Relaxed structures from a DFT study of S substituting for Cu at the metastable form of the coincidence interface of Al-terminated θ-CuAl2(001) with N-terminated WC-type TaN(0001)

They can include metastable forms and reference structures, such as a clean host or a free molecule. Learned potentials proposed many of the starting structures, and made any amorphous part.

A slab (Al70Cu34N60STa45), relaxed in r2SCAN with the first 48 atoms held:
210
Lattice="6.0007 6.0007 0 -12.0015 6.0007 0 0 0 35.68" pbc="T T F"
Ta 0.406 1.334 13.439
Ta 2.379 3.336 13.401
Ta -6.038 5.78 13.444
Ta -8.828 6.54 13.379
Ta -4.007 7.711 13.428
Ta -4.772 10.523 13.443
Ta -2.414 2.139 13.466
Ta -5.202 2.934 13.484
Ta -0.398 4.147 13.478
Ta -3.206 4.921 13.535
Ta 4.409 5.306 13.467
Ta 1.585 6.112 13.48
Ta -1.187 6.921 13.515
Ta -6.847 8.548 13.485
Ta -2.041 9.744 13.464
N 0.813 2.938 14.83
N -1.954 3.702 14.824
N -4.922 4.561 14.791
N -7.68 5.395 14.809
N 0.007 5.747 14.82
N -10.389 6.131 14.807
N -2.795 6.582 14.825
N -5.625 7.399 14.766
N 2.019 7.687 14.844
N -8.499 8.133 14.788
N -3.623 9.255 14.849
N -1.195 0.928 14.883
N 2.797 4.888 14.87
N -6.329 10.164 14.871
N -0.79 8.56 15.039
Al -6.528 4.344 15.823
Al -5.279 8.895 15.844
Al -0.747 2.615 15.869
Al 3.145 6.457 15.865
Al -8.827 6.557 15.943
Al -2.45 8.074 15.897
Al -5.905 11.74 15.856
Al 2.391 3.307 15.981
Cu -4.434 6.116 15.994
Al 0.831 8.003 16.276
Cu -2.296 4.646 16.617
Al 0.194 5.395 16.667
Al -6.345 6.666 17.546
Al -4.558 4.31 17.619
Cu -1.106 0.701 17.705
Cu -2.805 2.608 17.842
Cu -3.472 9.281 17.811
Cu -8.476 8.254 17.87
N -1.285 1.008 6.515
N 0.716 3.008 6.511
N -2.081 3.806 6.535
N -4.876 4.602 6.535
N 2.718 5.01 6.514
N -7.678 5.402 6.508
N -0.08 5.806 6.534
N -10.484 6.207 6.499
N -2.877 6.602 6.536
N -5.68 7.404 6.513
N 1.92 7.806 6.534
N -8.482 8.209 6.499
N -0.876 8.601 6.534
N -3.679 9.405 6.513
N -6.485 10.209 6.506
Ta 0.368 1.355 7.565
Ta -2.43 2.154 7.592
Ta -5.227 2.951 7.601
Ta 2.369 3.357 7.562
Ta -0.429 4.154 7.59
Ta -3.226 4.951 7.606
Ta 4.369 5.357 7.574
Ta -6.029 5.753 7.578
Ta 1.572 6.155 7.591
Ta -8.831 6.555 7.554
Ta -1.226 6.951 7.603
Ta -4.029 7.754 7.579
Ta -6.83 8.556 7.566
Ta -2.028 9.753 7.579
Ta -4.831 10.555 7.564
N -1.212 0.933 9.141
N 0.786 2.935 9.135
N 2.791 4.938 9.14
N -7.603 5.324 9.136
N -10.412 6.129 9.125
N -5.606 7.33 9.141
N -8.407 8.135 9.125
N -3.603 9.326 9.14
N -6.409 10.132 9.134
N -2.01 3.733 9.162
N -4.803 4.528 9.164
N -0.008 5.734 9.162
N -2.801 6.525 9.165
N 1.991 7.733 9.161
N -0.803 8.526 9.162
Ta 0.388 1.331 10.542
Ta 2.391 3.334 10.535
Ta -8.81 6.53 10.525
Ta -6.809 8.534 10.547
Ta -4.809 10.529 10.542
Ta -2.409 2.132 10.571
Ta -5.207 2.931 10.581
Ta -0.411 4.133 10.568
Ta -3.208 4.929 10.589
Ta 4.394 5.333 10.555
Ta -6.007 5.731 10.555
Ta 1.593 6.134 10.57
Ta -1.205 6.93 10.585
Ta -4.005 7.725 10.555
Ta -2.004 9.727 10.557
N -1.211 0.93 11.993
N 0.785 2.931 11.978
N -2.016 3.737 12.025
N -4.814 4.537 12.026
N 2.799 4.939 11.992
N -7.615 5.332 11.98
N -0.01 5.74 12.019
N -10.423 6.134 11.968
N -2.799 6.519 12.026
N -5.626 7.348 11.982
N 1.987 7.739 12.019
N -8.414 8.142 11.964
N -0.809 8.538 12.023
N -3.607 9.33 11.987
N -6.409 10.135 11.997
Cu 1.28 1.351 17.752
Cu 2.13 6.443 18.112
Cu -0.442 3.442 18.177
Cu -6.969 3.901 18.216
Cu -3.814 6.716 18.234
Cu -6.099 9.124 18.169
Al -8.803 5.574 18.468
Al 3.854 4.668 18.898
Al -2.378 4.773 19.242
Al -1.72 7.69 19.204
Al -5.503 11.435 19.229
Al 1.673 3.103 19.586
Al 0.24 5.707 19.558
Al -1.581 1.525 19.826
Al -4.375 2.563 19.784
Al -5.588 5.457 19.809
Al -7.319 7.485 19.878
Al -4.403 8.6 19.904
Cu -9.65 6.736 20.428
Cu -6.521 9.618 20.642
Cu -6.544 3.368 20.688
Cu -0.598 3.618 20.668
Cu 2.38 6.347 20.668
Cu -3.519 6.428 20.717
Al -7.639 5.46 21.732
Al 0.38 1.553 21.823
Al -4.486 10.531 21.823
Al 4.446 5.551 21.851
Al -2.578 8.508 21.916
Al -8.673 8.7 21.921
Al -4.53 4.367 22.039
Al -1.524 5.565 21.958
Al -5.659 7.364 21.97
Al 0.388 7.412 22.021
Al -2.672 2.482 22.071
Al 1.392 4.494 22.059
Cu -9.6 6.558 22.935
Cu -6.643 3.515 23.149
Cu -0.62 3.507 23.125
Cu -3.578 6.477 23.127
Cu -6.552 9.545 23.11
Cu 2.4 6.458 23.264
Al -5.687 11.732 23.974
Al -7.598 7.423 24.062
Al -4.528 8.564 24.075
Al -2.682 4.439 24.215
Al 3.414 4.426 24.24
Al -8.684 4.609 24.153
Al 1.404 2.468 24.294
Al -5.661 5.527 24.332
Al -1.597 7.461 24.333
Al -1.601 1.526 24.393
Al -4.747 2.451 24.382
Al 0.372 5.482 24.398
Cu -6.789 3.533 25.632
Cu -0.655 3.537 25.645
Cu -3.697 6.56 25.577
Al -6.23 10.019 25.897
Cu -3.074 2.87 26.039
Cu -5.946 7.568 25.981
Al -10.188 6.02 26.216
Al 2.513 6.368 26.168
Al -8.51 8.622 26.311
Al -3.386 9.25 26.326
Al -7.504 5.764 26.482
Cu 1.123 2.329 26.781
Al -2.212 5.091 26.923
Cu 0.235 5.591 26.885
Cu -1.719 7.506 26.863
Al -4.86 4.54 26.984
Cu -1.322 1.385 27.08
Cu 0.789 8.015 27.16
Al -4.096 7.227 27.993
Al 4.459 5.092 28.121
Al -1.346 9.548 28.19
Al -0.392 3.586 28.286
Al -6.756 7.957 28.352
Al -4.903 10.081 28.39
Al -2.938 2.696 28.461
Al 0.582 0.764 28.613
Al 2.567 2.65 28.799
Al -8.772 5.929 28.817
Al -0.733 6.591 28.998
Al -5.91 5.597 29.356
Al -3.183 5.19 29.512
Al -5.215 3.02 29.65
S 3.149 4.523 29.848

A slab (Al70Cu35N60Ta45), relaxed in r2SCAN with the first 48 atoms held:
210
Lattice="6.0007 6.0007 0 -12.0015 6.0007 0 0 0 35.68" pbc="T T F"
Ta 0.406 1.334 13.439
Ta 2.379 3.336 13.401
Ta -6.038 5.78 13.444
Ta -8.828 6.54 13.379
Ta -4.007 7.711 13.428
Ta -4.772 10.523 13.443
Ta -2.414 2.139 13.466
Ta -5.202 2.934 13.484
Ta -0.398 4.147 13.478
Ta -3.206 4.921 13.535
Ta 4.409 5.306 13.467
Ta 1.585 6.112 13.48
Ta -1.187 6.921 13.515
Ta -6.847 8.548 13.485
Ta -2.041 9.744 13.464
N 0.813 2.938 14.83
N -1.954 3.702 14.824
N -4.922 4.561 14.791
N -7.68 5.395 14.809
N 0.007 5.747 14.82
N -10.389 6.131 14.807
N -2.795 6.582 14.825
N -5.625 7.399 14.766
N 2.019 7.687 14.844
N -8.499 8.133 14.788
N -3.623 9.255 14.849
N -1.195 0.928 14.883
N 2.797 4.888 14.87
N -6.329 10.164 14.871
N -0.79 8.56 15.039
Al -6.528 4.344 15.823
Al -5.279 8.895 15.844
Al -0.747 2.615 15.869
Al 3.145 6.457 15.865
Al -8.827 6.557 15.943
Al -2.45 8.074 15.897
Al -5.905 11.74 15.856
Al 2.391 3.307 15.981
Cu -4.434 6.116 15.994
Al 0.831 8.003 16.276
Cu -2.296 4.646 16.617
Al 0.194 5.395 16.667
Al -6.345 6.666 17.546
Al -4.558 4.31 17.619
Cu -1.106 0.701 17.705
Cu -2.805 2.608 17.842
Cu -3.472 9.281 17.811
Cu -8.476 8.254 17.87
N -1.285 1.008 6.515
N 0.716 3.008 6.51
N -2.081 3.806 6.535
N -4.876 4.602 6.535
N 2.718 5.01 6.513
N -7.678 5.402 6.508
N -0.08 5.806 6.534
N -10.484 6.207 6.499
N -2.877 6.602 6.536
N -5.68 7.405 6.513
N 1.92 7.806 6.534
N -8.482 8.209 6.498
N -0.877 8.601 6.533
N -3.679 9.405 6.512
N -6.485 10.209 6.506
Ta 0.368 1.355 7.565
Ta -2.43 2.154 7.592
Ta -5.227 2.951 7.6
Ta 2.369 3.357 7.561
Ta -0.429 4.154 7.59
Ta -3.226 4.951 7.605
Ta 4.369 5.357 7.573
Ta -6.029 5.753 7.578
Ta 1.572 6.155 7.591
Ta -8.831 6.555 7.554
Ta -1.226 6.951 7.603
Ta -4.029 7.754 7.579
Ta -6.83 8.556 7.566
Ta -2.028 9.753 7.578
Ta -4.831 10.555 7.564
N -1.212 0.933 9.141
N 0.786 2.935 9.135
N 2.791 4.938 9.14
N -7.603 5.324 9.136
N -10.412 6.129 9.125
N -5.606 7.33 9.14
N -8.407 8.135 9.125
N -3.603 9.326 9.14
N -6.409 10.132 9.134
N -2.01 3.733 9.162
N -4.803 4.528 9.163
N -0.008 5.734 9.162
N -2.801 6.525 9.165
N 1.991 7.733 9.161
N -0.803 8.526 9.162
Ta 0.388 1.331 10.542
Ta 2.391 3.334 10.535
Ta -8.81 6.53 10.525
Ta -6.809 8.534 10.547
Ta -4.809 10.529 10.542
Ta -2.409 2.132 10.571
Ta -5.208 2.931 10.581
Ta -0.411 4.133 10.568
Ta -3.208 4.929 10.588
Ta 4.394 5.333 10.555
Ta -6.007 5.731 10.555
Ta 1.593 6.134 10.57
Ta -1.205 6.93 10.585
Ta -4.006 7.725 10.554
Ta -2.004 9.727 10.557
N -1.211 0.93 11.993
N 0.785 2.931 11.978
N -2.016 3.737 12.025
N -4.814 4.537 12.026
N 2.799 4.939 11.992
N -7.615 5.332 11.98
N -0.01 5.74 12.019
N -10.423 6.135 11.968
N -2.799 6.518 12.026
N -5.626 7.348 11.982
N 1.987 7.739 12.019
N -8.414 8.142 11.964
N -0.809 8.538 12.023
N -3.607 9.33 11.986
N -6.409 10.135 11.997
Cu 1.282 1.346 17.746
Cu 2.125 6.447 18.105
Cu -0.454 3.456 18.169
Cu -6.965 3.895 18.223
Cu -3.821 6.719 18.247
Cu -6.092 9.117 18.174
Al -8.797 5.572 18.463
Al 3.857 4.678 18.901
Al -2.391 4.782 19.248
Al -1.732 7.698 19.229
Al -5.5 11.439 19.225
Al 1.664 3.121 19.544
Al 0.233 5.729 19.551
Al -1.582 1.544 19.816
Al -4.393 2.587 19.782
Al -5.579 5.451 19.818
Al -7.302 7.483 19.878
Al -4.394 8.606 19.916
Cu -9.646 6.761 20.402
Cu 2.376 6.382 20.649
Cu -6.517 9.623 20.638
Cu -6.559 3.378 20.715
Cu -0.601 3.639 20.651
Cu -3.527 6.435 20.749
Al -7.631 5.469 21.74
Al 0.377 1.566 21.785
Al 4.439 5.564 21.821
Al -4.485 10.54 21.818
Al -8.669 8.718 21.893
Al 1.398 4.513 22.008
Al -1.528 5.587 21.964
Al -5.654 7.38 21.987
Al 0.387 7.43 22.02
Al -2.587 8.511 21.956
Al -2.677 2.507 22.057
Al -4.548 4.387 22.067
Cu -9.599 6.575 22.903
Cu -0.624 3.517 23.095
Cu -6.558 9.568 23.103
Cu -6.651 3.516 23.187
Cu -3.578 6.491 23.178
Cu 2.412 6.487 23.24
Al -5.712 11.788 23.923
Al -8.71 4.62 24.142
Al -7.614 7.45 24.05
Al -4.557 8.57 24.121
Al -2.702 4.426 24.203
Al 3.384 4.455 24.209
Al 1.387 2.488 24.258
Al 0.352 5.511 24.264
Al -1.614 1.571 24.423
Al -4.764 2.449 24.404
Al -5.691 5.554 24.361
Al -1.624 7.472 24.442
Cu -0.664 3.621 25.616
Cu -3.783 6.637 25.645
Cu -6.798 3.564 25.665
Al -6.313 10.032 25.772
Cu -3.117 2.921 26.068
Cu -6.075 7.598 26.052
Al -10.294 5.956 26.199
Al 2.476 6.422 26.164
Al -8.603 8.623 26.281
Al -3.384 9.331 26.37
Al -7.606 5.771 26.49
Cu 0.078 5.847 26.65
Cu 1.046 2.226 26.704
Al -2.251 5.148 26.911
Al -4.908 4.657 27.026
Cu -1.813 7.57 26.983
Cu -1.363 1.506 27.098
Cu 0.782 8.138 27.262
Al 4.23 5.024 27.938
Al -4.302 7.401 28.021
Al -0.275 3.704 28.197
Al -1.329 9.61 28.237
Cu 1.731 5.19 28.317
Al -5.138 10.094 28.316
Al -6.994 8.01 28.448
Al -2.873 2.917 28.504
Al 0.423 0.735 28.585
Al 2.438 2.862 28.75
Al -8.957 5.95 28.765
Al -0.606 6.609 29.003
Al -5.997 5.708 29.408
Al -3.192 5.437 29.49
Al -5.157 3.194 29.688

A slab (Al70Cu34N60STa45), relaxed in r2SCAN with the first 48 atoms held:
210
Lattice="6.0007 6.0007 0 -12.0015 6.0007 0 0 0 35.68" pbc="T T F"
Ta 0.406 1.334 13.439
Ta 2.379 3.336 13.401
Ta -6.038 5.78 13.444
Ta -8.828 6.54 13.379
Ta -4.007 7.711 13.428
Ta -4.772 10.523 13.443
Ta -2.414 2.139 13.466
Ta -5.202 2.934 13.484
Ta -0.398 4.147 13.478
Ta -3.206 4.921 13.535
Ta 4.409 5.306 13.467
Ta 1.585 6.112 13.48
Ta -1.187 6.921 13.515
Ta -6.847 8.548 13.485
Ta -2.041 9.744 13.464
N 0.813 2.938 14.83
N -1.954 3.702 14.824
N -4.922 4.561 14.791
N -7.68 5.395 14.809
N 0.007 5.747 14.82
N -10.389 6.131 14.807
N -2.795 6.582 14.825
N -5.625 7.399 14.766
N 2.019 7.687 14.844
N -8.499 8.133 14.788
N -3.623 9.255 14.849
N -1.195 0.928 14.883
N 2.797 4.888 14.87
N -6.329 10.164 14.871
N -0.79 8.56 15.039
Al -6.528 4.344 15.823
Al -5.279 8.895 15.844
Al -0.747 2.615 15.869
Al 3.145 6.457 15.865
Al -8.827 6.557 15.943
Al -2.45 8.074 15.897
Al -5.905 11.74 15.856
Al 2.391 3.307 15.981
Cu -4.434 6.116 15.994
Al 0.831 8.003 16.276
Cu -2.296 4.646 16.617
Al 0.194 5.395 16.667
Al -6.345 6.666 17.546
Al -4.558 4.31 17.619
Cu -1.106 0.701 17.705
Cu -2.805 2.608 17.842
Cu -3.472 9.281 17.811
Cu -8.476 8.254 17.87
N -1.285 1.008 6.515
N 0.716 3.008 6.51
N -2.081 3.806 6.535
N -4.876 4.602 6.535
N 2.718 5.01 6.513
N -7.678 5.402 6.508
N -0.08 5.806 6.534
N -10.485 6.207 6.499
N -2.877 6.602 6.536
N -5.68 7.405 6.513
N 1.92 7.806 6.534
N -8.482 8.209 6.498
N -0.876 8.601 6.533
N -3.679 9.405 6.512
N -6.485 10.209 6.506
Ta 0.368 1.355 7.565
Ta -2.43 2.154 7.592
Ta -5.227 2.951 7.6
Ta 2.369 3.357 7.561
Ta -0.429 4.154 7.59
Ta -3.226 4.951 7.605
Ta 4.369 5.357 7.573
Ta -6.029 5.753 7.578
Ta 1.572 6.155 7.591
Ta -8.831 6.555 7.554
Ta -1.226 6.951 7.603
Ta -4.029 7.754 7.579
Ta -6.83 8.556 7.566
Ta -2.028 9.753 7.578
Ta -4.831 10.555 7.564
N -1.212 0.933 9.141
N 0.786 2.936 9.135
N 2.791 4.938 9.14
N -7.603 5.324 9.136
N -10.412 6.129 9.125
N -5.606 7.33 9.14
N -8.407 8.135 9.125
N -3.603 9.326 9.14
N -6.409 10.132 9.134
N -2.01 3.734 9.162
N -4.803 4.528 9.164
N -0.008 5.734 9.162
N -2.801 6.525 9.166
N 1.991 7.733 9.161
N -0.803 8.527 9.162
Ta 0.387 1.331 10.542
Ta 2.391 3.334 10.535
Ta -8.81 6.53 10.525
Ta -6.809 8.534 10.547
Ta -4.809 10.529 10.542
Ta -2.409 2.132 10.571
Ta -5.208 2.931 10.581
Ta -0.41 4.133 10.568
Ta -3.208 4.929 10.589
Ta 4.394 5.333 10.554
Ta -6.007 5.731 10.555
Ta 1.593 6.134 10.57
Ta -1.205 6.93 10.585
Ta -4.005 7.725 10.554
Ta -2.004 9.727 10.557
N -1.21 0.93 11.993
N 0.785 2.931 11.978
N -2.016 3.737 12.025
N -4.814 4.538 12.026
N 2.799 4.939 11.992
N -7.615 5.333 11.98
N -0.01 5.74 12.019
N -10.423 6.135 11.968
N -2.799 6.519 12.026
N -5.626 7.349 11.982
N 1.987 7.739 12.018
N -8.414 8.142 11.964
N -0.809 8.538 12.023
N -3.607 9.33 11.986
N -6.409 10.135 11.997
Cu 1.277 1.343 17.74
Cu 2.112 6.441 18.095
Cu -0.455 3.458 18.168
Cu -6.965 3.903 18.218
Cu -3.834 6.741 18.244
Cu -6.098 9.125 18.18
Al -8.8 5.572 18.477
Al 3.851 4.674 18.889
Al -2.398 4.801 19.239
Al -1.731 7.708 19.234
Al -5.508 11.444 19.246
Al 1.661 3.099 19.538
Al 0.217 5.741 19.558
Al -4.46 2.566 19.738
Al -1.553 1.518 19.816
Al -5.59 5.474 19.819
Al -7.306 7.48 19.88
Al -4.381 8.657 19.922
Cu -9.642 6.724 20.451
Cu -0.613 3.632 20.636
Cu 2.378 6.382 20.619
Cu -6.579 3.409 20.699
Cu -3.528 6.473 20.737
Cu -6.522 9.622 20.66
Al 0.376 1.546 21.805
Al -7.639 5.479 21.815
Al 4.458 5.575 21.843
Al -1.533 5.601 21.945
Al -8.673 8.681 21.861
Al -4.481 10.531 21.866
Al -2.724 2.553 21.961
Al 1.365 4.508 21.98
Al -5.622 7.422 21.991
Al 0.366 7.447 22
Al -2.575 8.543 21.968
Al -4.541 4.431 22.053
Cu -9.598 6.549 22.961
Cu -0.639 3.531 23.052
Cu -6.545 9.582 23.14
Cu -6.622 3.53 23.174
Cu -3.532 6.537 23.178
Cu 2.386 6.451 23.16
Al -7.534 7.4 23.994
Al -5.656 11.765 24.027
Al 3.301 4.279 24.05
Al -1.669 1.555 24.166
Al -2.692 4.42 24.238
Al -4.549 8.61 24.18
Al 1.343 2.441 24.261
Al -4.605 2.481 24.35
Al -8.726 4.576 24.317
Al -5.572 5.561 24.34
Al 0.336 5.485 24.364
Al -1.562 7.573 24.441
Cu -0.736 3.442 25.503
Cu -6.618 3.604 25.695
Cu -3.682 6.751 25.703
Al 2.697 6.053 25.874
Al -6.678 10.268 25.922
Cu -6.044 7.744 26.104
Al -8.576 8.408 26.24
Cu 0.343 7.273 26.269
Cu -0.805 0.827 26.351
Al -1.641 5.543 26.434
Al -7.574 5.806 26.388
Cu -2.936 2.427 26.451
Al -4.425 4.515 26.538
Al -10.307 6.025 26.498
Cu 1.101 2.454 26.748
Al -3.98 9.207 26.719
Cu 0.727 4.916 27.031
Cu -1.88 8.008 27.219
Al -0.903 3.198 28.016
Al -5.822 2.949 28.329
Al -6.638 8.816 28.297
Al 2.448 3.631 28.442
Al 4.911 5.472 28.448
Al -3.4 6.422 28.361
Al 1.874 6.857 28.359
Al -5.996 6.16 28.53
Al -8.061 4.195 28.631
Al -8.646 6.921 28.719
Al -3.325 3.639 28.793
Al -0.689 6.223 28.788
Al 0.736 1.275 28.923
Al -4.574 10.695 28.982
S 3.043 5.438 29.802

A slab (Al70Cu35N60Ta45), relaxed in r2SCAN with the first 48 atoms held:
210
Lattice="6.0007 6.0007 0 -12.0015 6.0007 0 0 0 35.68" pbc="T T F"
Ta 0.406 1.334 13.439
Ta 2.379 3.336 13.401
Ta -6.038 5.78 13.444
Ta -8.828 6.54 13.379
Ta -4.007 7.711 13.428
Ta -4.772 10.523 13.443
Ta -2.414 2.139 13.466
Ta -5.202 2.934 13.484
Ta -0.398 4.147 13.478
Ta -3.206 4.921 13.535
Ta 4.409 5.306 13.467
Ta 1.585 6.112 13.48
Ta -1.187 6.921 13.515
Ta -6.847 8.548 13.485
Ta -2.041 9.744 13.464
N 0.813 2.938 14.83
N -1.954 3.702 14.824
N -4.922 4.561 14.791
N -7.68 5.395 14.809
N 0.007 5.747 14.82
N -10.389 6.131 14.807
N -2.795 6.582 14.825
N -5.625 7.399 14.766
N 2.019 7.687 14.844
N -8.499 8.133 14.788
N -3.623 9.255 14.849
N -1.195 0.928 14.883
N 2.797 4.888 14.87
N -6.329 10.164 14.871
N -0.79 8.56 15.039
Al -6.528 4.344 15.823
Al -5.279 8.895 15.844
Al -0.747 2.615 15.869
Al 3.145 6.457 15.865
Al -8.827 6.557 15.943
Al -2.45 8.074 15.897
Al -5.905 11.74 15.856
Al 2.391 3.307 15.981
Cu -4.434 6.116 15.994
Al 0.831 8.003 16.276
Cu -2.296 4.646 16.617
Al 0.194 5.395 16.667
Al -6.345 6.666 17.546
Al -4.558 4.31 17.619
Cu -1.106 0.701 17.705
Cu -2.805 2.608 17.842
Cu -3.472 9.281 17.811
Cu -8.476 8.254 17.87
N -1.285 1.008 6.515
N 0.716 3.008 6.51
N -2.081 3.806 6.535
N -4.876 4.602 6.535
N 2.718 5.011 6.513
N -7.678 5.402 6.508
N -0.08 5.806 6.534
N -10.485 6.207 6.499
N -2.877 6.602 6.536
N -5.68 7.405 6.513
N 1.92 7.806 6.534
N -8.482 8.209 6.498
N -0.877 8.601 6.533
N -3.679 9.405 6.512
N -6.485 10.209 6.506
Ta 0.368 1.355 7.564
Ta -2.43 2.154 7.592
Ta -5.227 2.952 7.6
Ta 2.369 3.357 7.561
Ta -0.429 4.154 7.59
Ta -3.226 4.951 7.605
Ta 4.369 5.357 7.573
Ta -6.029 5.753 7.578
Ta 1.571 6.155 7.591
Ta -8.831 6.556 7.553
Ta -1.226 6.951 7.603
Ta -4.029 7.754 7.579
Ta -6.83 8.556 7.566
Ta -2.028 9.753 7.578
Ta -4.831 10.555 7.564
N -1.212 0.933 9.141
N 0.786 2.936 9.135
N 2.791 4.938 9.14
N -7.603 5.325 9.136
N -10.412 6.129 9.124
N -5.606 7.33 9.14
N -8.407 8.135 9.124
N -3.603 9.326 9.14
N -6.409 10.132 9.134
N -2.01 3.734 9.162
N -4.803 4.528 9.164
N -0.008 5.734 9.162
N -2.801 6.525 9.165
N 1.991 7.733 9.161
N -0.803 8.527 9.162
Ta 0.388 1.331 10.541
Ta 2.391 3.334 10.535
Ta -8.81 6.53 10.525
Ta -6.809 8.534 10.546
Ta -4.809 10.529 10.542
Ta -2.409 2.132 10.571
Ta -5.208 2.931 10.581
Ta -0.41 4.133 10.568
Ta -3.208 4.929 10.589
Ta 4.394 5.333 10.554
Ta -6.007 5.731 10.555
Ta 1.593 6.134 10.57
Ta -1.205 6.93 10.585
Ta -4.005 7.725 10.554
Ta -2.004 9.727 10.557
N -1.21 0.93 11.993
N 0.785 2.931 11.978
N -2.016 3.737 12.025
N -4.814 4.538 12.026
N 2.799 4.939 11.992
N -7.615 5.333 11.98
N -0.011 5.74 12.019
N -10.423 6.134 11.968
N -2.799 6.519 12.025
N -5.626 7.349 11.982
N 1.987 7.739 12.018
N -8.414 8.142 11.964
N -0.809 8.538 12.023
N -3.607 9.33 11.986
N -6.409 10.135 11.997
Cu 1.269 1.351 17.718
Cu 2.091 6.45 18.076
Cu -0.433 3.435 18.183
Cu -6.984 3.933 18.21
Cu -3.814 6.721 18.237
Cu -6.099 9.144 18.192
Al -8.846 5.583 18.506
Al 3.839 4.654 18.852
Al -1.714 7.7 19.203
Al -2.385 4.76 19.251
Al -5.543 11.493 19.333
Al 0.223 5.675 19.538
Al 1.688 3.002 19.621
Al -1.551 1.522 19.811
Al -4.389 2.553 19.757
Al -5.582 5.49 19.817
Al -7.346 7.484 19.889
Al -4.392 8.612 19.917
Cu -6.546 3.397 20.648
Cu 2.398 6.28 20.552
Cu -9.616 6.667 20.566
Cu -0.58 3.588 20.68
Cu -3.506 6.442 20.728
Cu -6.513 9.588 20.689
Al -7.633 5.471 21.783
Al 4.47 5.537 21.803
Al 0.388 1.506 21.858
Al 0.355 7.401 21.9
Al -2.559 8.516 21.929
Al -4.472 10.514 21.893
Al -2.671 2.529 21.987
Al -4.499 4.395 22.026
Al 1.403 4.441 22.022
Al -1.521 5.533 21.962
Al -5.665 7.399 21.993
Al -8.642 8.594 22.02
Cu 2.376 6.461 23.034
Cu -6.607 3.504 23.102
Cu -0.639 3.481 23.12
Cu -9.604 6.527 23.125
Cu -3.532 6.489 23.142
Cu -6.564 9.515 23.177
Al -5.752 11.698 23.997
Al 3.361 4.491 24.119
Al -4.494 8.551 24.11
Al -4.63 2.449 24.228
Al -8.617 4.543 24.192
Al -5.744 5.618 24.167
Al -1.78 1.479 24.278
Al -2.704 4.441 24.34
Al -1.423 7.422 24.308
Al 1.347 2.461 24.366
Al 0.441 5.384 24.39
Al -7.733 7.607 24.454
Cu -0.818 3.341 25.553
Cu -6.669 3.451 25.628
Cu -3.42 6.705 25.602
Al -6.321 9.82 25.893
Cu -5.723 7.354 26.111
Cu -0.659 0.394 26.22
Al -10.128 5.991 26.225
Cu 0.428 7.147 26.154
Cu -3.292 2.703 26.341
Al 2.739 6.131 26.333
Al -3.361 9.233 26.369
Al 3.015 3.329 26.453
Al -4.724 4.854 26.518
Al -7.486 5.625 26.534
Cu 0.953 2.194 26.873
Cu 0.72 4.651 26.869
Al -1.812 5.24 26.879
Cu -1.675 7.669 27.339
Al -1.197 2.777 27.956
Al -5.687 2.929 28.089
Al -4.006 7.114 28.171
Al -6.893 8.109 28.173
Al 4.58 4.877 28.293
Al -4.844 10.02 28.508
Al 0.119 6.286 28.604
Al 0.482 0.671 28.695
Cu 2.252 5.125 28.732
Al -8.838 6.122 28.797
Al 2.561 7.553 28.763
Al -3.45 4.266 28.852
Al -2.252 9.487 28.906
Al 2.444 2.729 28.999
Al -6.089 5.497 28.951
